Relaxed structures: amorphous Zn60Ge26W14 oxide

A learned potential made each cell by melting and quenching, and DFT then relaxed it at 0 K.

A cell of the glass, with its volume free (Ge10O62W6Zn24), relaxed in r2SCAN+rVV10:
102
Lattice="10.9566 0 0 0 10.9566 0 0 0 10.9566" pbc="T T T"
Zn 0.053 5.161 0.132
Zn 4.833 9.561 0.053
Zn 7.826 5.619 0.279
Ge 2.907 4.814 0.354
Zn 10.081 1.771 0.601
O 9.518 6.177 0.563
W 2.407 7.839 0.608
O 3.674 0.116 0.689
O 3.704 3.283 0.825
O 9.878 8.896 0.791
O 6.394 6.74 0.951
O 6.405 2.521 1.446
O 1.386 4.41 1.36
O 8.833 0.63 1.484
O 3.61 6.063 1.45
O 3.763 8.648 1.635
O 0.703 1.88 1.758
Zn 6.85 8.486 1.779
Zn 10.09 7.207 2.009
O 1.263 7.459 2.03
Ge 9.481 10.052 2.03
O 5.819 10.259 2.112
Zn 7.032 0.828 2.16
Zn 4.754 3.164 2.498
Zn 5.403 6.194 2.487
W 4.005 10.676 2.492
O 10.034 4.109 2.73
W 0.581 3.265 2.887
O 8.243 9.181 2.896
O 4.191 1.388 3.057
Zn 2.755 5.74 3.213
O 10.79 10.141 3.159
O 2.423 10.201 3.202
O 4.733 4.785 3.6
O 6.288 7.518 3.578
Zn 1.018 8.565 3.64
O 1.903 4.156 3.925
O 10.146 7.239 3.935
O 7.568 1.005 4.041
O 0.094 2.169 4.38
O 2.597 7.25 4.422
O 4.645 9.745 4.378
Zn 8.663 8.288 4.64
Zn 10.798 0.168 4.746
Ge 5.833 8.556 4.899
O 5.851 2.813 5.23
Zn 2.954 9.985 5.195
Zn 5.296 4.731 5.405
Zn 9.946 5.926 5.371
O 1.11 9.653 5.426
W 7.325 1.908 5.533
O 7.257 9.218 5.636
O 3.217 0.854 5.681
O 8.543 3.221 5.842
Zn 1.735 4.351 5.92
O 9.572 0.916 6.042
O 10.777 4.368 5.993
Ge 3.3 7.063 6.004
Ge 10.366 2.629 6.117
O 5.025 7.439 6.052
O 8.232 6.478 6.164
O 9.805 9.015 6.314
O 3.294 5.351 6.485
O 0.542 6.871 6.481
O 1.299 2.522 6.647
W 0.484 8.573 6.919
Zn 8.399 10.327 6.907
O 6.959 0.874 7.003
O 2.66 8.373 7.042
O 6.029 4.909 7.186
W 2.744 1.423 7.275
O 3.904 2.768 7.492
O 1.069 0.213 7.638
Ge 7.473 5.849 7.577
O 10.149 2.448 8.085
Zn 4.348 4.499 8.136
O 3.61 0.108 8.3
O 5.722 9.582 8.303
Zn 5.615 0.601 8.411
O 8.687 4.897 8.487
Zn 3.796 9.071 8.46
O 0.288 8.62 8.672
O 8.547 9.546 8.708
Ge 0.412 1.267 8.88
O 6.899 7.01 8.886
Ge 9.035 3.348 9.191
Ge 7.049 8.804 9.154
O 1.913 2.091 9.316
O 7.808 2.214 9.725
O 5.19 1.814 9.838
O 3.888 5.101 9.816
Zn 10.153 9.504 9.982
O 10.474 0.489 10.113
O 3.951 7.989 10.08
Zn 5.259 6.414 10.332
O 6.522 4.531 10.378
Zn 3.321 1.742 10.636
O 10.102 3.48 10.568
O 1.75 6.247 10.638
Ge 6.373 2.815 10.66
O 6.706 9.226 10.816
O 1.605 9.188 10.87

A cell of the glass, with its volume free (Ge11O61W5Zn24), relaxed in r2SCAN+rVV10:
101
Lattice="11.0137 0 0 0 11.0137 0 0 0 11.0137" pbc="T T T"
O 7.742 2.459 0.048
O 1.247 2.95 0.064
Zn 7.057 0.612 0.301
Zn 10.033 9.442 0.252
O 8.259 10.061 0.251
O 5.24 3.877 0.489
Ge 1.42 4.685 0.453
Zn 4.41 5.763 0.617
W 9.464 6.082 0.633
O 2.373 7.643 0.812
Zn 3.984 10.986 0.877
Ge 6.859 3.6 1.078
O 8.023 4.973 1.09
O 0.663 9.739 1.064
O 10.886 5.143 1.275
O 5.536 0.919 1.409
Zn 3.792 2.925 1.443
O 2.852 4.725 1.395
O 5.768 6.602 1.575
O 2.698 1.307 1.663
O 9.101 7.301 1.888
W 1.837 8.806 2.059
O 3.517 9.571 2.282
O 6.823 3.097 2.742
Ge 6.073 6.876 3.227
O 1.107 7.624 3.157
Ge 2.186 0.806 3.262
Zn 5.798 1.528 3.273
O 9.652 3.538 3.254
O 4.212 3.233 3.429
O 6.307 8.572 3.543
O 1.346 10.286 3.599
O 9.262 0.654 3.688
O 0.89 1.935 3.742
Zn 9.048 7.166 3.797
Zn 4.838 9.849 3.873
Zn 7.712 10.178 3.93
Zn 7.76 4.189 4.014
O 7.468 6.051 3.992
O 4.72 5.937 4.066
O 3.681 0.651 4.158
W 10.106 2.128 4.197
O 6.241 0.156 4.481
O 8.937 8.901 4.639
Zn 1.324 6.543 4.713
W 4.025 4.377 4.756
O 2.353 4.978 4.792
O 10.397 6.123 4.791
O 8.173 2.706 5.19
O 4.027 8.745 5.282
Zn 0.958 9.906 5.456
O 5.586 4.218 5.864
O 1.482 8.052 5.914
Zn 3.857 0.694 6.039
O 10.503 2.353 6.012
O 3.383 2.814 5.979
Ge 8.929 9.047 6.389
Ge 9.986 6.066 6.457
O 10.435 9.945 6.617
Ge 8.868 2.833 6.801
W 3.146 8.376 6.764
O 2.468 10.424 6.784
O 8.777 7.311 6.9
O 3.494 6.629 7.043
O 9.285 4.587 7.065
Zn 6.9 0.573 7.315
O 7.611 9.709 7.305
O 5.063 0.967 7.443
O 8.698 1.262 7.626
Ge 5.955 4.279 7.588
Ge 3.056 3.113 7.666
O 0.123 6.441 7.696
O 1.866 4.346 7.822
O 7.338 3.255 7.977
O 6.405 5.889 8.007
O 4.5 8.903 8.024
Zn 10.101 0.1 8.156
O 4.471 3.86 8.459
O 1.875 8.562 8.625
O 2.353 1.813 8.654
Zn 0.108 4.796 8.717
Zn 2.88 5.768 8.735
Zn 8.124 6.465 8.654
Zn 2.045 10.588 8.743
Zn 5.489 7.411 8.809
Zn 4.81 10.69 8.836
Zn 0.074 7.966 8.904
O 10.443 2.982 8.977
O 9.611 9.43 9.124
O 6.676 10.878 9.447
Ge 7.847 9.535 9.539
O 0.409 0.411 9.556
Ge 0.829 2.107 9.609
Zn 8.571 3.366 9.625
O 7.21 7.914 9.603
O 9.124 5.306 9.83
O 4.11 6.665 9.932
O 1.337 5.643 10.04
Zn 3.109 8.336 10.162
O 3.474 10.298 10.189
O 10.247 7.431 10.648

A cell of the glass, with its volume free (Ge10O62W6Zn24), relaxed in r2SCAN+rVV10:
102
Lattice="10.9294 0 0 0 10.9294 0 0 0 10.9294" pbc="T T T"
O 8.933 3.281 0.01
Zn 4.845 3.046 0.214
O 8.52 8.295 0.228
O 5.936 7.76 0.342
Zn 4.695 9.806 0.303
O 3.892 6.41 0.417
O 6.393 1.986 0.464
O 1.477 7.936 0.591
O 10.786 10.497 0.859
O 3.146 2.639 1.038
Ge 1.591 3.544 1.046
O 5.621 4.799 1.2
Zn 1.537 9.851 1.157
O 6.433 10.194 1.156
O 10.009 5.372 1.387
O 0.271 2.483 1.546
Zn 0.599 6.568 1.595
W 7.354 8.391 1.609
O 1.943 5.145 1.656
Ge 6.636 0.935 1.833
O 3.326 10.072 1.877
O 8.295 1.144 2.327
Zn 3.76 5.528 2.319
O 7.63 6.601 2.321
Zn 9.611 10.664 2.299
Zn 9.427 2.786 2.428
Zn 3.343 1.537 2.605
Ge 6.675 5.073 2.591
O 8.347 9.243 2.791
O 5.362 1.326 3.027
O 8.057 4.122 2.98
O 10.541 7.389 3.05
O 5.821 8.308 2.955
Zn 9.361 5.78 3.22
O 2.134 3.097 3.436
O 5.291 5.215 3.634
Ge 3.119 9.854 3.676
O 2.013 8.496 3.843
O 10.752 10.252 3.802
O 2.455 0.518 4.003
Ge 0.26 8.591 4.105
O 10.297 2.345 4.242
O 2.828 5.579 4.239
Ge 5.881 8.686 4.652
Zn 0.615 0.849 4.771
O 4.396 9.643 4.836
Zn 5.655 1.918 4.859
W 2.581 3.928 4.915
O 10.074 5.239 4.928
O 4.084 3.069 5.317
O 7.26 2.871 5.394
O 7.132 9.667 5.397
Ge 10.34 3.595 5.451
Zn 4.844 5.669 5.464
O 5.815 7.268 5.69
O 10.61 8.317 5.759
O 1.141 3.5 5.995
Zn 8.969 9.325 6.136
O 0.378 0.344 6.613
O 5.586 0.957 6.563
Zn 9.777 6.554 6.566
O 3.212 5.306 6.751
O 8.099 5.516 6.831
O 8.452 0.101 6.947
O 9.467 3.168 6.924
W 7.412 3.839 6.904
O 5.696 4.505 6.867
O 2.424 8.176 6.955
Zn 0.87 9.532 7.244
O 0.496 5.857 7.338
Ge 2.094 6.533 7.361
Zn 6.831 7.289 7.367
W 6.676 10.743 7.355
Zn 9.935 1.296 7.533
O 8.601 7.968 7.576
O 5.791 9.158 7.669
O 2.996 10.696 7.715
Zn 3.924 8.975 7.896
Zn 4.195 4.153 8.041
O 3.178 2.581 8.354
O 7.291 3.042 8.475
O 5.528 6.702 8.771
O 0.078 8.919 8.891
O 6.766 0.353 9.025
W 2.935 0.959 9.036
Zn 0.591 5.062 9.139
O 2.29 6.329 9.159
O 9.554 1.095 9.436
Zn 9.454 7.85 9.358
O 9.876 5.915 9.626
O 1.353 0.791 9.838
O 4.882 4.432 9.797
O 3.583 8.853 9.885
Zn 10.537 10.407 9.905
Zn 7.776 1.87 9.965
O 4.195 0.591 10.243
O 1.073 3.654 10.259
W 5.656 6.07 10.429
O 7.434 5.653 10.514
Ge 2.754 7.433 10.466
Zn 10.659 2.157 10.583
Ge 9.073 5.004 10.886

A cell of the glass, with its volume free (Ge11O61W5Zn24), relaxed in r2SCAN+rVV10:
101
Lattice="10.9417 0 0 0 10.9417 0 0 0 10.9417" pbc="T T T"
O 8.739 1.102 0.207
Zn 10.048 8.939 0.295
O 4.634 1.426 0.621
O 9.152 5.002 0.601
Zn 5.553 3.264 0.665
O 6.828 6.476 0.81
O 0.339 7.625 0.757
O 3.763 7.235 0.918
O 6.831 9.327 1.104
Zn 4.928 8.802 1.394
Ge 9.395 0.882 1.796
Zn 2.395 3.573 1.766
O 6.855 4.013 1.842
W 7.971 5.559 1.805
O 0.653 4.552 1.917
O 2.131 10.175 1.951
O 10.119 10.208 1.982
Zn 3.506 0.576 2.149
O 10.695 2.005 2.104
O 4.016 4.665 2.344
Ge 3.661 6.379 2.448
Zn 0.352 6.651 2.437
O 9.178 6.794 2.601
O 4.92 10.286 2.742
Zn 6.875 10.428 2.717
O 8.026 1.041 2.875
O 2.977 2.203 2.989
Ge 10.642 3.536 3.026
Ge 0.764 10.089 2.996
Zn 7.407 2.812 3.275
O 8.988 4.063 3.29
O 2.18 6.562 3.306
O 4.862 7.409 3.356
O 0.365 8.467 3.657
O 7.184 5.876 3.838
Zn 9.39 8.343 3.903
Zn 4.133 3.516 3.996
O 7.815 9.373 4.1
O 0.682 0.178 4.358
O 5.893 2.814 4.392
Zn 4.343 9.589 4.357
O 0.6 3.152 4.471
O 10.909 5.599 4.489
Zn 1.893 1.61 4.574
Ge 5.855 6.671 4.64
Zn 8.999 5.744 4.864
Zn 1.804 7.805 4.855
O 2.798 3.889 5.428
O 3.092 8.994 5.534
O 5.805 10.521 5.518
W 1.169 4.782 5.643
O 4.937 5.498 5.556
O 9.395 7.567 5.739
Ge 7.1 9.38 5.708
O 3.436 1.28 5.802
Zn 5.505 1.405 5.752
Zn 6.411 4.122 5.84
O 6.234 7.842 5.872
O 1.979 6.373 6.205
O 8.129 4.83 6.318
Zn 3.117 10.533 6.653
O 5.613 2.864 7.008
Zn 3.546 2.755 7.065
O 0.365 4.233 7.051
Zn 3.732 5.998 7.093
O 8.087 9.533 7.147
Ge 9.27 8.223 7.36
O 1.426 0.161 7.553
Ge 8.194 5.328 8.003
O 10.77 8.926 7.986
O 3.155 4.326 8.11
O 4.272 10.134 8.189
O 8.752 1.422 8.374
O 8.971 6.845 8.394
O 6.529 5.32 8.509
Zn 5.776 3.488 8.781
O 4.093 6.926 8.756
O 4.279 1.867 8.857
O 9.055 4.14 8.939
W 1.057 9.992 8.876
Ge 4.316 8.626 9.1
O 2.226 8.638 9.285
O 6.102 8.257 9.481
W 8.778 2.432 9.744
O 6.24 0.056 9.794
Ge 2.975 4.425 9.845
O 2.476 0.303 9.947
O 8.733 9.195 9.937
W 4.408 0.499 9.98
Zn 5.757 6.307 10
O 7.011 2.862 10.159
O 0.057 10.658 10.193
O 10.596 2.779 10.298
O 1.703 5.562 10.283
Ge 7.1 9.501 10.312
Zn 1.141 1.623 10.433
O 4.688 4.543 10.376
O 4.205 9.568 10.67
O 2.421 3.056 10.833
Zn 0.039 4.67 10.84
Zn 2.021 7.427 10.873

A cell of the glass, with its volume free (Ge10O62W6Zn24), relaxed in r2SCAN+rVV10:
102
Lattice="11.0215 0 0 0 11.0215 0 0 0 11.0215" pbc="T T T"
Zn 0.543 6.97 0.043
O 2.877 9.65 0.025
O 3.685 1.813 0.112
Zn 2.216 4.688 0.064
O 6.651 5.863 0.218
Ge 1.095 9.847 0.164
Zn 3.251 7.957 0.835
O 10.277 2.13 0.915
O 5.925 3.158 0.887
Zn 7.817 2.615 0.952
Zn 9.755 5.006 1.044
O 9.179 6.89 0.959
O 8.463 10.231 0.984
O 0.579 5.345 1.062
Zn 5.016 5.082 1.359
O 5.348 10.823 1.391
O 1.389 8.343 1.559
W 8.533 8.426 1.601
O 0.414 10.65 1.582
O 4.598 7.103 1.807
O 3.148 4.435 1.872
O 8.403 4.131 1.991
Zn 3.259 2.529 2.068
Ge 0.197 1.252 2.188
O 7.108 8.146 2.538
O 7.505 1.342 2.592
O 1.689 1.834 2.8
Zn 1.676 5.308 2.771
W 5.878 0.606 2.87
O 9.829 8.715 2.907
O 5.947 5.38 3.117
Ge 0.602 8.517 3.119
O 4.687 1.894 3.38
Ge 7.557 4.793 3.374
O 10.313 0.997 3.69
O 0.838 6.876 3.717
W 4.814 7.149 3.669
O 0.34 4.211 3.911
O 3.912 8.665 3.947
O 8.538 6.111 4.02
Zn 8.714 1.841 4.156
O 6.108 10.47 4.162
O 3.571 6.044 4.289
O 7.71 3.431 4.449
Zn 10.376 5.821 4.362
O 1.123 9.587 4.386
O 6.052 7.364 5.006
Zn 0.561 0.312 5.146
Zn 4.498 2.616 5.307
O 2.881 3.61 5.323
Zn 8.083 7.492 5.26
Ge 1.151 3.701 5.372
Zn 2.677 9.033 5.539
Zn 5.92 9.331 5.824
O 0.423 2.305 6.113
Zn 3.107 5.555 6.079
O 10.025 6.859 6.088
O 8.426 1.504 6.233
O 7.761 9.054 6.216
O 4.882 1.055 6.25
O 5.752 3.858 6.318
Zn 7.574 3.35 6.373
O 1.057 5.144 6.414
O 2.092 10.855 6.528
O 2.185 7.405 6.619
Zn 8.669 10.547 6.718
O 10.447 0.201 6.833
O 4.295 9.426 6.755
Ge 3.785 0.072 7.122
Ge 9.956 2.034 7.139
W 0.477 6.928 7.149
O 9.279 3.763 7.198
O 3.954 5.316 7.757
O 0.148 8.645 7.759
Ge 5.386 4.326 7.956
Zn 0.8 10.53 8.037
Zn 9.336 5.087 8.604
O 6.728 5.323 8.551
O 0.165 6.119 8.724
O 3.53 0.523 8.786
O 10.212 1.784 8.88
O 5.435 2.806 8.88
O 8.589 6.909 8.944
O 8.651 10.184 8.861
Zn 9.694 8.488 9.081
Zn 3.674 6.44 9.245
O 5.318 7.526 9.334
Zn 2.209 1.537 9.73
W 6.878 6.826 9.811
O 5.963 10.425 9.756
O 0.931 0.05 9.876
O 1.285 3.172 10.112
Ge 10.597 2.767 10.279
O 9.463 4.109 10.301
W 7.632 10.56 10.303
O 4.154 4.626 10.413
O 7.793 1.292 10.548
Ge 4.869 3.014 10.537
O 2.426 6.716 10.558
O 10.844 8.691 10.609
Zn 4.259 10.871 10.566
O 7.513 8.455 10.735

A cell of the glass, with its volume free (Ge10O62W6Zn24), relaxed in r2SCAN+rVV10:
102
Lattice="10.9802 0 0 0 10.9802 0 0 0 10.9802" pbc="T T T"
Zn 9.736 3.867 0.029
O 2.338 6.987 0.009
O 3.442 2.053 0.139
O 6.887 7.476 0.109
O 10.713 2.246 0.738
Zn 4.588 3.76 0.652
O 5.911 2.075 0.827
Ge 1.639 5.643 0.897
Zn 4.296 0.718 1.265
W 7.55 1.63 1.415
O 8.331 3.364 1.364
O 2.888 4.539 1.422
O 1.175 8.707 1.497
O 9.025 8.968 1.489
O 6.156 4.832 1.652
O 3.633 9.98 1.817
O 1.385 0.578 1.862
O 8.613 6.066 2.081
Zn 10.185 7.596 2.069
O 6.866 10.952 2.119
O 0.59 6.177 2.246
Ge 0.014 1.613 2.379
Ge 1.954 10.011 2.404
Ge 7.717 9.438 2.485
O 9.159 1.158 2.69
W 7.659 4.734 2.748
Zn 4.503 8.578 2.823
Zn 2.788 3.243 2.864
O 6.44 8.3 2.915
O 4.05 1.677 2.98
O 6.868 2.71 3.246
O 0.907 2.964 3.206
O 3.389 7.088 3.238
Zn 10.961 4.711 3.374
O 9.204 4.106 3.777
Ge 5.267 2.503 3.959
O 4.279 3.973 4.049
O 1.831 9.446 4.041
O 0.051 0.735 4.081
Zn 1.623 7.261 4.051
O 10.508 7.792 4.137
O 8.473 9.833 4.081
Zn 4.282 5.816 4.241
O 6.879 5.362 4.274
Ge 9.324 0.402 4.474
Zn 6.55 7.505 4.621
O 4.465 9.633 4.627
O 1.156 5.372 4.798
Zn 1.343 1.69 5.137
O 8.446 1.522 5.483
Zn 8.968 3.395 5.526
O 5.444 1.86 5.577
W 9.644 8.505 5.558
O 5.242 6.689 5.741
W 3.051 9.639 5.693
O 8.032 7.778 5.765
O 9.947 10.289 5.918
O 2.345 0.273 5.985
O 2.447 3.088 6.016
O 2.203 7.993 5.993
O 10.862 2.961 6.127
Ge 1.157 4.275 6.144
Zn 6.431 5.23 6.341
Zn 6.901 1.097 6.61
Zn 4.162 2.626 6.796
O 8.156 4.55 6.889
O 10.475 7.911 6.993
Zn 4.65 7.658 7.289
O 3.964 9.474 7.303
O 5.051 4.297 7.38
O 0.87 5.228 7.558
Zn 1.546 7.038 7.573
Zn 10.692 1.781 7.694
O 6.746 10.619 7.818
O 3.404 6.524 8.231
O 4.039 1.396 8.345
O 7.404 2.266 8.27
O 6.245 7.598 8.383
Ge 8.292 3.748 8.483
O 9.983 0.298 8.62
Zn 10.374 9.369 8.62
Zn 4.938 10.668 8.584
Ge 4.144 5.029 8.699
O 9.961 3.244 8.887
Zn 8.05 0.496 8.98
O 0.902 8.124 9.035
O 1.225 1.88 9.115
O 2.835 3.869 9.065
Zn 0.795 4.13 9.143
O 8.639 8.979 9.39
Ge 2.917 2.103 9.475
W 6.926 8.586 9.707
O 8.167 4.744 9.924
O 3.199 9.577 10.024
O 5.056 4.962 10.168
O 5.911 9.973 10.241
Zn 10.885 0.93 10.349
W 1.753 8.773 10.543
O 0.559 10.135 10.514
O 0.398 4.948 10.827
O 8.291 1.008 10.919
Zn 6.739 5.587 10.856
